Relaxed structures from a DFT study of Al substituting for Si at the coincidence interface of B20 CoSi(001) with O-terminated α-quartz SiO2(0001)

They can include metastable forms and reference structures, such as a clean host or a free molecule. Learned potentials proposed many of the starting structures, and made any amorphous part.

A periodic cell (AlCo64Si63), relaxed in r2SCAN:
128
Lattice="0 8.7648 8.7648 8.7648 0 8.7648 8.7648 8.7648 0" pbc="T T T"
Co 0.633 0.634 0.634
Co 5.021 5.019 0.641
Co 3.741 2.805 1.5
Co 8.126 7.212 1.551
Co 1.499 3.742 2.806
Co 5.98 3.751 2.813
Co 5.934 8.125 2.83
Co 10.308 8.117 2.824
Si 5.063 5.875 2.892
Si 9.443 10.267 2.874
Co 2.804 1.5 3.743
Al 3.698 3.699 3.7
Co 7.218 5.94 3.747
Si 8.078 8.079 3.697
Co 7.209 10.317 3.745
Co 2.812 5.981 3.751
Co 5.018 0.641 5.023
Co 0.639 5.023 5.02
Co 9.404 5.021 5.024
Co 5.022 9.406 5.022
Co 9.399 9.396 5.022
Si 5.874 2.891 5.065
Co 5.054 5.056 5.056
Si 5.894 7.266 5.073
Si 10.271 7.259 5.07
Si 10.288 11.643 5.051
Co 8.124 2.83 5.936
Si 2.89 5.064 5.876
Si 7.265 5.072 5.896
Co 3.745 7.22 5.941
Co 8.132 7.215 5.941
Co 12.509 7.208 5.941
Si 11.64 9.446 5.893
Si 7.262 9.454 5.89
Co 8.135 11.596 5.931
Co 3.749 2.813 5.981
Co 5.939 3.747 7.22
Co 10.316 3.744 7.21
Co 1.549 8.128 7.212
Co 5.939 8.133 7.215
Co 10.32 8.124 7.217
Co 14.699 8.124 7.214
Co 5.939 12.511 7.209
Co 10.322 12.51 7.209
Si 5.071 5.895 7.267
Si 9.453 5.889 7.263
Si 5.068 10.273 7.259
Si 9.454 10.271 7.257
Si 13.837 10.265 7.269
Si 9.453 14.652 7.253
Co 7.21 1.551 8.128
Si 8.078 3.696 8.079
Co 2.828 5.935 8.126
Co 7.213 5.94 8.133
Co 11.594 5.931 8.137
Si 3.695 8.079 8.079
Si 8.08 8.081 8.082
Si 12.461 8.074 8.086
Co 2.822 10.309 8.118
Co 7.215 10.321 8.124
Co 11.589 10.313 8.137
Si 8.085 12.462 8.075
Si 12.459 12.463 8.09
Co 7.212 14.7 8.125
Si 10.265 2.874 9.445
Co 5.02 5.023 9.406
Co 9.395 5.021 9.401
Co 5.02 9.4 9.396
Co 9.401 9.402 9.402
Co 13.784 9.399 9.408
Si 5.891 11.642 9.446
Si 10.272 11.643 9.45
Co 9.406 13.786 9.399
Si 10.269 16.022 9.447
Si 5.888 7.263 9.454
Si 10.269 7.256 9.456
Si 14.65 7.253 9.455
Si 14.651 11.642 9.452
Co 8.116 2.823 10.31
Si 7.257 5.069 10.273
Si 11.642 5.051 10.289
Co 3.743 7.21 10.317
Co 8.123 7.216 10.322
Co 12.509 7.208 10.324
Si 2.872 9.445 10.267
Si 11.642 9.45 10.274
Si 16.02 9.447 10.271
Si 7.255 9.456 10.271
Co 8.135 11.59 10.313
Co 12.51 11.595 10.321
Si 7.267 13.838 10.265
Si 11.641 13.834 10.272
Si 9.444 5.892 11.642
Co 5.929 8.136 11.596
Co 10.312 8.137 11.591
Si 5.049 10.289 11.644
Si 9.448 10.274 11.643
Si 13.833 10.271 11.643
Co 10.32 12.511 11.595
Co 14.699 12.511 11.596
Si 9.45 14.653 11.642
Si 13.831 14.656 11.643
Co 7.207 5.94 12.511
Si 8.073 8.086 12.462
Si 12.462 8.089 12.461
Co 7.206 10.323 12.511
Co 11.593 10.321 12.511
Si 8.088 12.461 12.464
Si 12.462 12.463 12.464
Si 16.841 12.462 12.46
Co 11.594 14.701 12.512
Si 12.458 16.843 12.462
Si 10.263 7.268 13.838
Co 9.398 9.407 13.786
Si 10.27 11.642 13.835
Si 14.655 11.643 13.833
Co 13.785 13.786 13.787
Si 14.649 16.028 13.833
Co 8.123 7.214 14.701
Si 7.251 9.454 14.652
Si 11.641 9.451 14.653
Co 12.51 11.596 14.701
Si 11.642 13.833 14.657
Si 16.026 13.833 14.651
Si 9.445 10.271 16.022
Si 13.831 14.65 16.028
Si 12.46 12.459 16.843
Si 16.841 16.842 16.843

A periodic cell (AlCo81O84Si115), relaxed in r2SCAN with the first 53 atoms held:
281
Lattice="8.7644 0 0 -4.3822 17.5288 0 0.4487 0.4788 22.386" pbc="T T T"
Si 4.961 2.106 0.055
Si 5.24 7.024 0.192
Co 1.742 8.999 0.379
Si 0.798 11.449 0.407
Si 0.875 2.585 0.453
Si -3.545 15.672 0.505
Si 0.904 15.664 0.513
Co 1.72 0.313 0.612
Co 6.08 4.742 0.554
Co 1.71 4.808 0.555
Si 0.775 6.864 0.585
Co 6.117 9.206 0.722
Co 1.696 13.531 0.729
Co 6.09 0.322 0.773
Co -2.66 13.545 0.801
Si -0.496 4.602 1.247
Si 8.269 0.207 1.279
Si -0.508 8.976 1.32
Si 3.877 13.313 1.329
Si 3.868 0.141 1.441
Co 3.057 2.437 1.383
Si 3.843 4.599 1.356
Co -1.408 6.84 1.446
Co 3.075 6.915 1.446
Si 3.875 9.056 1.356
Co -1.292 11.284 1.366
Si -0.504 13.457 1.439
Co 7.423 2.461 1.516
Co 2.893 11.208 1.535
Co -1.381 15.606 1.588
Co 3.031 15.618 1.562
Si 5.923 9.866 20.24
Si 1.779 1.91 20.289
Si 1.935 6.838 20.293
Si 1.665 12.05 20.29
Si -2.712 14.77 20.303
Si 1.408 17.558 20.334
Si 5.902 5.007 20.362
O 5.599 11.293 20.96
O 2.257 5.487 21.055
O 2.32 0.68 21.152
O 5.605 1.396 21.216
O 0.958 2.953 21.24
O -2.026 13.551 21.185
O 5.63 6.295 21.336
O 5.339 15.816 21.296
O 1.158 16.252 21.252
O 1.503 8 21.426
O 6.083 8.739 21.401
O 1.635 10.843 21.438
O 1.351 13.187 21.415
O 6.093 3.86 21.544
Si -2.283 12.115 22.076
Co 0.836 1.568 2.687
Co 5.19 1.591 2.738
Si 1.707 3.8 2.691
Si 6.035 3.794 2.655
Co 0.837 5.944 2.71
Co 5.183 5.954 2.685
Si 1.689 8.201 2.693
Si 6.04 8.174 2.729
Co 0.756 10.287 2.695
Co 5.198 10.341 2.791
Si -2.733 12.515 2.778
Si 1.662 12.567 2.794
Co 0.805 14.727 2.841
Co 5.153 14.712 2.783
Si -2.722 16.946 2.784
Si 1.688 16.944 2.814
Si -1.331 5.953 3.526
Si 3.065 5.978 3.542
Si -1.353 10.358 3.545
Si 3.052 1.592 3.56
Si 7.442 1.593 3.571
Co -0.407 3.728 3.597
Co 3.934 3.717 3.605
Co -0.443 8.098 3.619
Co 3.941 8.119 3.636
Si 3.045 10.357 3.585
Si -1.349 14.737 3.645
Si 3.042 14.735 3.635
Co -0.458 12.483 3.674
Co 3.914 12.483 3.687
Co -0.45 16.879 3.701
Co 3.944 16.889 3.676
Co 1.739 0.281 4.937
Co 6.132 0.268 4.947
Si 5.258 2.405 4.944
Co 1.757 4.636 4.874
Co 6.13 4.629 4.858
Si 0.882 6.78 4.925
Si 5.256 6.767 4.919
Co 1.734 9.034 4.886
Co 6.108 9.025 4.897
Co -2.656 13.414 4.945
Si 0.874 2.405 4.953
Si 0.857 11.166 4.965
Si 5.247 11.175 4.99
Co 1.731 13.404 4.971
Si -3.535 15.566 5.012
Si 0.867 15.568 5.032
Si -0.5 4.596 5.729
Si 3.889 4.582 5.74
Si -0.525 8.98 5.745
Si 3.857 0.222 5.841
Si 8.247 0.213 5.824
Co 3.016 2.433 5.838
Co 7.398 2.461 5.809
Co -1.373 6.821 5.77
Co 3.017 6.83 5.795
Si 3.872 8.98 5.766
Si -0.507 13.374 5.81
Si 3.866 13.359 5.823
Co -1.377 11.227 5.851
Co 2.971 11.228 5.853
Co -1.39 15.645 5.862
Co 2.995 15.62 5.878
Co 0.772 1.543 7.101
Co 5.202 1.524 7.073
Si 1.696 3.746 7.121
Co 0.826 5.907 7.058
Co 5.21 5.907 7.057
Si 1.701 8.127 7.136
Si 6.071 8.148 7.096
Co 0.817 10.243 7.069
Co 5.172 10.291 7.11
Co 0.824 14.694 7.14
Co 5.155 14.715 7.149
Si 6.094 3.732 7.177
Si -2.724 12.544 7.197
Si -2.718 16.935 7.225
Si 1.672 16.959 7.293
Si 1.65 12.49 7.355
Co 3.952 3.743 7.923
Si -1.294 5.991 7.934
Si 3.062 5.963 7.928
Co -0.436 8.084 7.945
Si 3.001 10.293 7.93
Si -1.367 14.681 7.865
Si 7.399 1.533 7.986
Co -0.416 3.773 7.957
Co 3.924 8.1 8.014
Si -1.235 10.426 8.037
Co 3.908 12.479 8.013
Co -0.537 12.598 8.035
Si 2.964 14.667 7.951
Si 3.158 1.605 8.078
Co 3.891 16.906 8.098
Co -0.457 16.863 8.194
Co 1.683 0.384 9.233
Co 1.708 4.659 9.21
Co 6.17 4.715 9.207
Co 6.151 9.057 9.164
Si 5.31 6.797 9.321
Co -2.745 13.375 9.337
Co 1.769 8.921 9.383
Co 0.686 11.112 9.45
Si 5.242 11.119 9.444
Co 1.698 15.975 9.402
Si 0.8 2.467 9.52
Si 0.855 6.788 9.45
Co 5.45 0.843 9.597
Co 1.912 13.344 9.59
Si -2.652 15.703 9.714
Co 3.977 15.026 9.826
Co 7.199 2.645 9.851
Si 4.01 4.695 9.932
Co -0.472 14.739 9.874
Si -0.493 9.124 9.993
Co 2.936 11.085 9.97
Co 3.08 2.532 10.113
Co 3.043 6.728 10.135
Co -1.316 7.004 10.141
Si 4.025 9.031 10.141
Si -0.507 4.729 10.187
Si 3.163 17.54 10.198
Si -0.853 12.551 10.386
Si -0.873 17.691 10.489
Si 4.066 12.939 10.569
Si 1.691 14.764 11.265
Si 5.672 2.125 11.391
Si 1.592 10.012 11.404
Al 1.878 5.057 11.515
O 4.063 8.098 11.582
O 3.815 17.686 11.719
O 0.082 4.863 11.878
O 4.252 2.73 12.014
O 7.124 6.824 11.995
O -1.214 12.145 11.958
O 0.174 15.003 11.953
O -1.134 17.195 12.064
O 0.127 9.934 12.201
O 4.29 12.771 12.198
O 2.547 14.716 12.661
O 6.543 1.894 12.775
O 2.492 9.743 12.763
Si -0.712 5.947 12.919
O 2.552 4.488 12.965
Si -0.472 16.068 13.026
Si 7.883 1.004 13.077
Si 3.618 8.628 13.074
Si -0.558 11.149 13.054
Si 3.657 13.739 13.325
Si 3.65 3.422 13.391
O 0.371 1.918 13.555
O 0.51 6.767 13.605
O 4.848 9.312 13.823
O 0.535 12.001 13.881
O 4.798 14.667 13.944
O 0.631 16.807 13.923
O 7.337 5.029 14.03
O 3.014 7.428 13.968
O -1.57 10.417 14.047
O -1.451 15.233 13.991
O 2.951 2.241 14.238
O 4.829 4.162 14.171
O 3.138 17.527 14.286
O 2.995 12.82 14.464
Si 1.626 7.063 14.735
Si 1.44 2.018 14.785
Si 6.04 9.642 14.845
Si -2.664 14.636 14.878
Si 6.153 4.536 15
Si 1.773 17.084 15.028
Si 1.62 12.235 15.058
O -2.394 13.133 15.436
O 1.413 0.609 15.547
O 6.554 8.261 15.519
O 1.173 8.319 15.649
O 1.84 5.781 15.671
O 1.097 3.235 15.792
O 6.622 3.212 15.787
O 1.975 10.836 15.761
O 2.089 15.72 15.823
O 5.655 0.736 16.016
O 5.804 5.74 16.018
O 5.54 10.654 16
O 1.036 13.3 16.13
O -2.953 15.554 16.159
Si 1.472 9.572 16.618
Si 5.895 12.11 16.61
Si 1.447 4.559 16.65
Si 6.116 7.186 16.657
Si -3.019 17.056 16.73
Si 6.034 2.101 16.808
Si 1.482 14.668 16.887
O 4.541 12.615 17.327
O 4.757 7.696 17.359
O 0.101 9.982 17.367
O 4.724 2.689 17.537
O 0.118 4.926 17.496
O 2.716 4.367 17.627
O 0.175 15.319 17.56
O 4.364 17.182 17.559
O -1.696 17.259 17.629
O 7.312 7.047 17.737
O 2.624 9.229 17.687
O -1.662 11.952 17.688
O 7.201 1.807 17.873
O 2.626 14.335 17.98
Si 3.822 8.453 18.427
Si -0.63 10.95 18.428
Si 3.793 3.567 18.524
Si -0.522 5.983 18.537
Si 3.787 13.362 18.541
Si -0.664 16.359 18.478
Si 8.178 0.755 18.609
O 0.707 1.531 19.136
O 0.353 17.436 19.124
O 4.717 9.529 19.242
O 0.465 11.832 19.235
O 4.743 4.626 19.331
O 0.658 6.78 19.282
O 4.904 14.188 19.342
O 3.208 7.397 19.465
O -1.439 10 19.458
O 3.052 12.269 19.505
O -1.502 15.44 19.499
O 3.045 2.63 19.573
O 7.299 5.19 19.593
O 2.924 17.555 19.757

A periodic cell (AlCo81O84Si115), relaxed in r2SCAN with the first 53 atoms held:
281
Lattice="8.7644 0 0 -4.3822 17.5288 0 0.4487 0.4788 22.386" pbc="T T T"
Si 4.961 2.106 0.055
Si 5.24 7.024 0.192
Co 1.742 8.999 0.379
Si 0.798 11.449 0.407
Si 0.875 2.585 0.453
Si -3.545 15.672 0.505
Si 0.904 15.664 0.513
Co 1.72 0.313 0.612
Co 6.08 4.742 0.554
Co 1.71 4.808 0.555
Si 0.775 6.864 0.585
Co 6.117 9.206 0.722
Co 1.696 13.531 0.729
Co 6.09 0.322 0.773
Co -2.66 13.545 0.801
Si -0.496 4.602 1.247
Si 8.269 0.207 1.279
Si -0.508 8.976 1.32
Si 3.877 13.313 1.329
Si 3.868 0.141 1.441
Co 3.057 2.437 1.383
Si 3.843 4.599 1.356
Co -1.408 6.84 1.446
Co 3.075 6.915 1.446
Si 3.875 9.056 1.356
Co -1.292 11.284 1.366
Si -0.504 13.457 1.439
Co 7.423 2.461 1.516
Co 2.893 11.208 1.535
Co -1.381 15.606 1.588
Co 3.031 15.618 1.562
Si 5.923 9.866 20.24
Si 1.779 1.91 20.289
Si 1.935 6.838 20.293
Si 1.665 12.05 20.29
Si -2.712 14.77 20.303
Si 1.408 17.558 20.334
Si 5.902 5.007 20.362
O 5.599 11.293 20.96
O 2.257 5.487 21.055
O 2.32 0.68 21.152
O 5.605 1.396 21.216
O 0.958 2.953 21.24
O -2.026 13.551 21.185
O 5.63 6.295 21.336
O 5.339 15.816 21.296
O 1.158 16.252 21.252
O 1.503 8 21.426
O 6.083 8.739 21.401
O 1.635 10.843 21.438
O 1.351 13.187 21.415
O 6.093 3.86 21.544
Si -2.283 12.115 22.076
Si 6.031 3.795 2.648
Co 0.835 1.566 2.68
Co 5.187 1.591 2.728
Si 1.703 3.801 2.685
Co 0.832 5.946 2.711
Co 5.179 5.956 2.687
Si 1.686 8.199 2.702
Si 6.042 8.175 2.737
Co 0.754 10.282 2.703
Co 5.201 10.333 2.801
Si -2.731 12.505 2.78
Si 1.662 12.558 2.798
Co 0.808 14.719 2.84
Co 5.157 14.705 2.781
Si -2.723 16.941 2.779
Si 1.686 16.937 2.808
Si -1.336 5.956 3.529
Si 3.059 5.982 3.544
Si 3.047 1.586 3.551
Si 7.439 1.585 3.56
Co -0.41 3.728 3.586
Co 3.926 3.715 3.596
Co -0.448 8.098 3.635
Co 3.938 8.12 3.643
Si -1.352 10.351 3.564
Si 3.043 10.351 3.594
Si -1.347 14.723 3.642
Si 3.046 14.722 3.63
Co -0.454 12.469 3.68
Co 3.921 12.47 3.693
Co -0.45 16.869 3.693
Co 3.945 16.88 3.668
Co 6.116 4.627 4.846
Co 1.736 0.272 4.926
Co 6.125 0.259 4.933
Si 0.865 2.4 4.939
Si 5.245 2.395 4.923
Co 1.743 4.634 4.864
Si 0.87 6.778 4.938
Si 5.248 6.772 4.928
Co 1.729 9.027 4.905
Co 6.11 9.018 4.92
Si 0.854 11.154 4.991
Si 5.258 11.16 5.013
Co -2.647 13.395 4.95
Co 1.738 13.394 4.975
Si -3.531 15.55 5.005
Si 0.867 15.555 5.025
Si -0.507 4.591 5.712
Si 3.867 4.577 5.724
Si 3.85 0.206 5.823
Si 8.243 0.207 5.805
Co 2.999 2.428 5.824
Co 7.387 2.445 5.774
Co -1.386 6.818 5.784
Co 3.005 6.829 5.803
Si -0.53 8.971 5.791
Si 3.868 8.971 5.787
Si -0.501 13.343 5.815
Si 3.879 13.346 5.828
Co -1.365 11.191 5.891
Co 2.978 11.222 5.86
Co -1.386 15.624 5.854
Co 3.002 15.604 5.864
Co 5.183 1.514 7.046
Co 5.175 5.887 7.047
Co 0.774 1.531 7.081
Si 1.683 3.743 7.125
Si 6.058 3.717 7.112
Co 0.82 5.893 7.069
Si 6.085 8.144 7.148
Co 0.826 10.24 7.11
Co 5.169 10.264 7.134
Co 0.835 14.684 7.133
Co 5.169 14.696 7.144
Si 1.68 8.115 7.162
Si -2.707 12.497 7.212
Si -2.72 16.917 7.205
Si 1.672 16.953 7.262
Si 1.669 12.501 7.35
Co -0.441 3.716 7.901
Co 3.92 3.725 7.901
Si 3.016 5.941 7.933
Si 7.437 5.936 7.891
Si -1.345 14.652 7.851
Si 2.98 14.676 7.944
Si 7.38 1.536 7.952
Si 3.133 1.578 8.04
Co -0.445 8.1 8.003
Co 3.921 8.055 8.038
Si 3.027 10.319 7.951
Co -0.535 12.549 8.02
Co 3.931 12.485 8.03
Co 3.887 16.914 8.05
Co -0.455 16.849 8.161
Si -1.088 10.33 8.335
Co 1.675 0.352 9.217
Co 6.078 4.611 9.164
Co 6.106 9.019 9.246
Co 1.684 4.644 9.316
Si 5.254 6.732 9.319
Co 1.825 8.963 9.321
Co -2.679 13.381 9.329
Si 0.813 6.862 9.443
Co 0.839 11.234 9.427
Co 1.743 16.014 9.391
Co 5.465 0.84 9.544
Si 0.8 2.432 9.523
Si 5.306 11.117 9.464
Co 1.983 13.39 9.613
Si -2.576 15.696 9.72
Co 4.051 15.071 9.787
Co 7.252 2.576 9.88
Si 3.965 4.654 9.918
Co -0.43 14.787 9.861
Si -0.54 4.634 9.995
Co -1.384 6.72 9.979
Co 3.037 11.108 10.008
Co 3.084 2.48 10.062
Co 2.973 6.709 10.197
Si 4.015 9.037 10.159
Si 3.235 17.586 10.165
Si -0.717 12.598 10.368
Si -0.847 17.659 10.444
Si 4.147 12.987 10.549
Al -1.387 8.725 11.139
Si 1.359 9.989 11.213
Si 1.685 14.839 11.246
Si 5.656 2.089 11.35
Si 1.829 5.247 11.483
O 3.963 8.142 11.638
O 3.825 17.678 11.723
O 4.248 2.714 11.973
O -1.124 12.206 11.95
O 0.185 14.986 12.001
O -1.09 17.214 12.039
O 7.242 7.245 12.113
O -0.197 9.796 12.062
O 0.364 5.413 12.238
O 4.357 12.874 12.191
O 2.199 9.792 12.639
O 2.618 14.86 12.592
O 2.577 4.508 12.719
O 6.45 1.812 12.768
Si 3.282 8.653 13.041
Si -0.795 11.063 13.025
Si -0.542 16.047 13.02
Si 7.809 0.962 13.072
Si -0.77 6.194 13.088
Si 3.586 3.41 13.296
Si 3.553 13.742 13.291
O 0.229 1.931 13.605
O 7.029 5.078 13.737
O 2.556 7.386 13.731
O -2.057 10.291 13.651
O -1.667 15.218 13.833
O 2.802 2.276 14.109
O 4.371 9.26 14.053
O 0.212 11.607 14.139
O 2.633 12.721 14.125
O 0.482 16.723 14.052
O 4.641 4.164 14.22
O 4.586 14.521 14.219
O 3.057 17.452 14.248
O -0.022 7.004 14.263
Si 1.353 2.019 14.775
Si 5.753 9.633 14.791
Si 6.037 4.565 14.907
Si 1.458 7.09 14.889
Si -2.732 14.62 14.894
Si 1.456 12.156 15.041
Si 1.709 17.061 15.044
O 1.412 0.601 15.517
O 6.402 8.307 15.453
O -2.326 13.146 15.454
O 1.853 5.721 15.621
O 6.583 3.261 15.691
O 1.061 3.211 15.826
O 2.045 10.894 15.847
O 5.783 5.774 15.948
O 1.403 8.321 15.904
O 2.072 15.725 15.865
O 5.645 0.771 15.989
O 5.527 10.716 15.95
O 0.966 13.312 16.066
O -2.891 15.57 16.171
Si 6.056 7.216 16.615
Si 5.897 12.142 16.614
Si 1.433 4.546 16.657
Si -3.006 17.073 16.726
Si 6.042 2.147 16.753
Si 1.539 9.665 16.754
Si 1.437 14.647 16.88
O 4.683 7.712 17.32
O 4.532 12.66 17.297
O 0.098 10.042 17.371
O 4.745 2.729 17.514
O 0.102 4.98 17.466
O 4.37 17.2 17.543
O 2.696 4.362 17.64
O 0.134 15.306 17.55
O -1.693 17.296 17.634
O 7.271 7.08 17.686
O -1.704 11.951 17.725
O 7.236 1.851 17.791
O 2.632 9.395 17.891
O 2.569 14.283 17.975
Si 3.794 3.567 18.522
Si -0.545 6.031 18.512
Si 3.816 8.466 18.455
Si -0.644 10.974 18.456
Si 3.772 13.363 18.54
Si -0.675 16.367 18.474
Si 8.176 0.788 18.575
O 0.701 1.552 19.129
O 0.353 17.426 19.123
O 4.763 9.509 19.226
O 0.454 11.866 19.241
O 4.736 4.625 19.336
O 0.649 6.802 19.271
O 4.888 14.193 19.343
O 3.213 7.38 19.461
O -1.422 10.003 19.483
O 3.056 12.256 19.503
O -1.517 15.447 19.489
O 3.053 2.612 19.56
O 7.279 5.226 19.562
O 2.907 17.593 19.715

A periodic cell (AlCo81O84Si115), relaxed in r2SCAN with the first 53 atoms held:
281
Lattice="8.7644 0 0 -4.3822 17.5288 0 0.4487 0.4788 22.386" pbc="T T T"
Si 4.961 2.106 0.055
Si 5.24 7.024 0.192
Co 1.742 8.999 0.379
Si 0.798 11.449 0.407
Si 0.875 2.585 0.453
Si -3.545 15.672 0.505
Si 0.904 15.664 0.513
Co 1.72 0.313 0.612
Co 6.08 4.742 0.554
Co 1.71 4.808 0.555
Si 0.775 6.864 0.585
Co 6.117 9.206 0.722
Co 1.696 13.531 0.729
Co 6.09 0.322 0.773
Co -2.66 13.545 0.801
Si -0.496 4.602 1.247
Si 8.269 0.207 1.279
Si -0.508 8.976 1.32
Si 3.877 13.313 1.329
Si 3.868 0.141 1.441
Co 3.057 2.437 1.383
Si 3.843 4.599 1.356
Co -1.408 6.84 1.446
Co 3.075 6.915 1.446
Si 3.875 9.056 1.356
Co -1.292 11.284 1.366
Si -0.504 13.457 1.439
Co 7.423 2.461 1.516
Co 2.893 11.208 1.535
Co -1.381 15.606 1.588
Co 3.031 15.618 1.562
Si 5.923 9.866 20.24
Si 1.779 1.91 20.289
Si 1.935 6.838 20.293
Si 1.665 12.05 20.29
Si -2.712 14.77 20.303
Si 1.408 17.558 20.334
Si 5.902 5.007 20.362
O 5.599 11.293 20.96
O 2.257 5.487 21.055
O 2.32 0.68 21.152
O 5.605 1.396 21.216
O 0.958 2.953 21.24
O -2.026 13.551 21.185
O 5.63 6.295 21.336
O 5.339 15.816 21.296
O 1.158 16.252 21.252
O 1.503 8 21.426
O 6.083 8.739 21.401
O 1.635 10.843 21.438
O 1.351 13.187 21.415
O 6.093 3.86 21.544
Si -2.283 12.115 22.076
Co 0.836 1.564 2.687
Co 5.192 1.59 2.734
Si 1.707 3.796 2.693
Si 6.037 3.792 2.654
Co 0.84 5.94 2.712
Co 5.186 5.95 2.687
Si 1.689 8.193 2.697
Si 6.042 8.168 2.731
Co 0.758 10.279 2.697
Co 5.201 10.333 2.794
Si -2.734 12.507 2.777
Si 1.662 12.56 2.794
Co 0.806 14.721 2.84
Co 5.152 14.707 2.783
Si -2.724 16.941 2.784
Si 1.688 16.939 2.812
Si -1.326 5.944 3.528
Si 3.066 5.971 3.544
Si -1.352 10.345 3.547
Si 3.051 1.585 3.558
Si 7.444 1.587 3.572
Co -0.404 3.719 3.601
Co 3.935 3.712 3.604
Co -0.44 8.086 3.625
Co 3.943 8.108 3.641
Si 3.046 10.345 3.587
Si -1.351 14.726 3.642
Si 3.041 14.726 3.635
Co -0.457 12.47 3.673
Co 3.916 12.47 3.69
Co -0.45 16.869 3.696
Co 3.943 16.881 3.681
Co 1.736 0.27 4.936
Co 6.139 0.256 4.942
Si 5.267 2.397 4.931
Co 1.76 4.625 4.881
Co 6.138 4.62 4.861
Si 0.884 6.763 4.938
Si 5.262 6.754 4.924
Co 1.74 9.016 4.894
Co 6.111 9.009 4.905
Co -2.657 13.399 4.946
Si 0.875 2.393 4.957
Si 0.86 11.149 4.968
Si 5.248 11.158 4.996
Co 1.735 13.389 4.972
Si -3.538 15.553 5.013
Si 0.868 15.556 5.03
Si -0.488 4.574 5.746
Si 3.894 4.569 5.74
Si 3.856 0.202 5.829
Si 8.24 0.209 5.84
Co 3.014 2.425 5.83
Co 7.41 2.449 5.819
Co -1.366 6.792 5.782
Co 3.026 6.811 5.806
Si -0.522 8.958 5.752
Si 3.877 8.957 5.777
Si 3.867 13.341 5.825
Si -0.505 13.353 5.806
Co -1.373 11.205 5.855
Co 2.974 11.204 5.859
Co -1.394 15.623 5.854
Co 2.995 15.607 5.882
Co 5.2 1.519 7.034
Co 0.777 1.532 7.11
Si 1.704 3.723 7.136
Co 0.844 5.874 7.082
Co 5.232 5.884 7.064
Si 1.713 8.1 7.148
Si 6.079 8.119 7.107
Co 0.826 10.216 7.07
Co 5.176 10.26 7.119
Co 0.827 14.672 7.133
Si 6.095 3.719 7.152
Si -2.722 12.518 7.193
Co 5.153 14.694 7.15
Si -2.727 16.916 7.216
Si 1.678 16.952 7.285
Si 1.656 12.467 7.357
Co 3.961 3.721 7.917
Si 3.082 5.926 7.936
Co -0.427 8.053 7.944
Si 3.006 10.264 7.94
Si -1.367 14.651 7.853
Co -0.401 3.709 8.018
Si -1.282 5.946 7.95
Si -1.226 10.396 8.04
Co 3.915 12.452 8.013
Co -0.532 12.569 8.03
Si 2.962 14.643 7.95
Si 3.183 1.58 8.056
Si 7.397 1.584 8.056
Co 3.933 8.041 8.054
Co -0.454 16.819 8.146
Co 3.886 16.906 8.103
Co 1.736 0.352 9.221
Co 6.213 4.621 9.223
Co 6.168 9.02 9.177
Co 1.787 4.632 9.28
Si 5.349 6.735 9.336
Co -2.736 13.349 9.331
Co 5.591 0.751 9.436
Si 0.871 6.77 9.432
Co 1.793 8.886 9.398
Co 0.705 11.078 9.446
Si 5.257 11.091 9.447
Co 1.7 15.929 9.412
Si 0.965 2.456 9.553
Co 1.93 13.302 9.601
Si -2.642 15.671 9.706
Co 3.983 15.01 9.818
Si 4.097 4.635 9.949
Co -0.462 14.701 9.855
Si -0.472 9.087 9.991
Co 2.956 11.053 9.984
Co 3.202 2.493 10.113
Co 7.544 2.512 10.093
Co -1.285 6.956 10.14
Si 4.049 9.006 10.15
Si -0.44 4.675 10.186
Co 3.038 6.662 10.227
Si 3.213 17.443 10.256
Si -0.836 12.522 10.375
Si -0.757 17.635 10.399
Si 4.085 12.914 10.566
Al 5.536 2.174 11.267
Si 1.698 14.711 11.271
Si 1.95 5.119 11.444
Si 1.616 9.984 11.417
O 4.075 8.051 11.582
O 3.883 17.575 11.775
O 0.26 4.954 11.904
O -1.197 12.13 11.949
O 7.173 6.793 12
O 0.188 14.955 11.964
O -1.074 17.166 11.975
O 4.109 2.589 12.145
O 0.156 9.931 12.218
O 4.343 12.778 12.192
O 6.989 2.239 12.27
O 2.559 14.686 12.665
O 2.552 4.555 12.841
O 2.516 9.7 12.776
Si -0.626 5.993 12.948
Si 7.994 1.149 12.956
Si -0.455 16.064 12.99
Si 3.657 8.602 13.079
Si -0.525 11.157 13.054
Si 3.692 13.731 13.319
Si 3.652 3.5 13.394
O 0.541 1.939 13.504
O 0.533 6.874 13.65
O 4.903 9.308 13.783
O 0.575 12.024 13.856
O 4.805 14.688 13.945
O 0.629 16.846 13.878
O 4.878 4.33 14.007
O 7.437 5.046 14.048
O 3.077 7.418 14.011
O -1.448 15.27 13.976
O -1.528 10.444 14.069
O 7.383 0.343 14.222
O 2.972 2.513 14.464
O 3.052 12.789 14.454
Si 1.458 2.081 14.843
Si 1.676 7.078 14.769
Si 6.06 9.669 14.837
Si 6.17 4.598 14.94
Si -2.651 14.667 14.872
Si 1.646 12.273 15.042
Si 1.743 17.205 14.985
O -2.375 13.167 15.439
O 1.475 0.638 15.538
O 6.569 8.303 15.543
O 1.851 5.733 15.63
O 6.527 3.229 15.708
O 1.257 8.316 15.716
O 1.948 10.886 15.795
O 2.139 15.847 15.773
O 0.957 3.228 15.869
O 5.556 0.777 16.027
O 5.825 5.782 15.983
O 5.524 10.691 15.966
O 1.079 13.408 16.049
O -2.945 15.59 16.149
Si 5.897 12.134 16.599
Si 1.397 4.57 16.663
Si 6.095 7.222 16.658
Si 1.48 9.608 16.651
Si -3.008 17.089 16.726
Si 5.988 2.145 16.787
Si 1.527 14.767 16.823
O 4.705 7.72 17.314
O 4.545 12.639 17.317
O 0.085 9.978 17.371
O 4.704 2.747 17.54
O 0.073 5.016 17.467
O 0.208 15.386 17.513
O 4.355 17.239 17.517
O 2.654 4.375 17.658
O 2.619 9.306 17.744
O -1.666 11.953 17.679
O -1.711 17.276 17.658
O 7.187 1.85 17.823
O 7.244 7.09 17.791
O 2.658 14.396 17.921
Si 3.809 8.469 18.426
Si -0.637 10.954 18.43
Si 3.765 3.597 18.538
Si 3.782 13.398 18.518
Si -0.661 16.365 18.474
Si 8.162 0.8 18.576
Si -0.553 6.029 18.552
O 0.693 1.557 19.133
O 0.336 17.443 19.14
O 4.728 9.519 19.24
O 0.46 11.83 19.238
O 4.725 4.652 19.339
O 0.641 6.8 19.297
O 4.897 14.203 19.341
O 3.198 7.394 19.447
O -1.44 10.005 19.463
O 3.03 12.31 19.477
O -1.493 15.414 19.477
O 3.048 2.634 19.584
O 7.298 5.187 19.595
O 2.908 17.582 19.718
